Relaxed structures from a DFT study of a free-standing 1.11 nm thick (111) film of Ir (Fm-3m); 5 atomic layers, with 7.8 H atoms/nm² adsorbed in an ordered layer on the top face

They can include metastable forms, forms that only their symmetry keeps from distorting, and reference structures, such as a clean host or a free molecule. Many lattices were held, and may come from another functional.

A film (1 H and 10 Ir atoms), relaxed in PBEsol:
11
Lattice="4.0861 2.3591 0 -1.362 2.3591 0 0 0 23.9" pbc="T T F"
Ir 2.775 3.095 7.548
Ir 0.053 3.098 7.551
Ir -1.309 2.311 9.708
Ir 1.418 2.313 9.712
Ir 0.054 1.525 11.892
Ir 1.415 3.883 11.925
Ir 0.05 3.091 14.125
Ir 2.784 3.098 14.116
Ir -1.308 2.304 16.265
Ir 1.417 2.303 16.325
H 1.445 2.297 17.921

A film (1 H and 10 Ir atoms), relaxed in PBEsol:
11
Lattice="4.0861 2.3591 0 -1.362 2.3591 0 0 0 23.9" pbc="T T F"
Ir 1.334 0.802 7.554
Ir 2.696 3.161 7.551
Ir 1.338 2.379 9.713
Ir 4.06 2.378 9.712
Ir -0.023 1.594 11.913
Ir 2.696 1.592 11.915
Ir 1.33 0.805 14.118
Ir 2.696 3.167 14.106
Ir 1.352 2.392 16.342
Ir 4.029 2.365 16.281
H 1.358 0.821 17.338

A film (1 H and 10 Ir atoms), relaxed in PBEsol:
11
Lattice="4.0861 2.3591 0 -1.362 2.3591 0 0 0 23.9" pbc="T T F"
Ir 1.367 0.789 7.525
Ir 2.732 3.15 7.525
Ir -1.354 2.363 9.687
Ir 1.369 2.363 9.684
Ir 0.005 1.575 11.886
Ir 2.728 1.575 11.889
Ir 0.008 3.149 14.091
Ir 2.731 3.149 14.089
Ir 0.033 0.019 16.265
Ir 1.352 2.352 16.295
H 2.704 1.561 17.32

A film (1 H and 10 Ir atoms), relaxed in r2SCAN:
11
Lattice="4.0861 2.3591 0 -1.362 2.3591 0 0 0 23.9" pbc="T T F"
Ir 0.002 3.145 7.525
Ir 2.731 3.148 7.532
Ir -1.353 2.362 9.71
Ir 1.368 2.361 9.702
Ir 0.005 1.574 11.939
Ir 1.368 3.934 11.905
Ir 0.01 3.149 14.147
Ir 2.726 3.144 14.16
Ir 1.363 2.358 16.307
Ir -1.36 2.358 16.391
H -1.351 2.364 17.978

A film (1 H and 10 Ir atoms), relaxed in PBEsol:
11
Lattice="4.0861 2.3591 0 -1.362 2.3591 0 0 0 23.9" pbc="T T F"
Ir 2.724 3.164 7.55
Ir 1.364 0.806 7.553
Ir 0.005 0.022 9.711
Ir 1.368 2.381 9.713
Ir 0.008 1.596 11.909
Ir 2.727 1.593 11.916
Ir 1.373 0.811 14.129
Ir 2.734 3.17 14.107
Ir 0.015 0.028 16.256
Ir 1.379 2.388 16.36
H 2.098 1.23 17.535

A film (1 H and 10 Ir atoms), relaxed in r2SCAN:
11
Lattice="4.0861 2.3591 0 -1.362 2.3591 0 0 0 23.9" pbc="T T F"
Ir 1.369 0.809 7.517
Ir 2.728 3.166 7.511
Ir 0.006 0.022 9.688
Ir 1.369 2.382 9.694
Ir 0.008 1.596 11.903
Ir 2.728 1.594 11.915
Ir 1.374 0.812 14.147
Ir 2.735 3.17 14.115
Ir 0.01 0.024 16.279
Ir 1.372 2.384 16.402
H 2.099 1.23 17.568
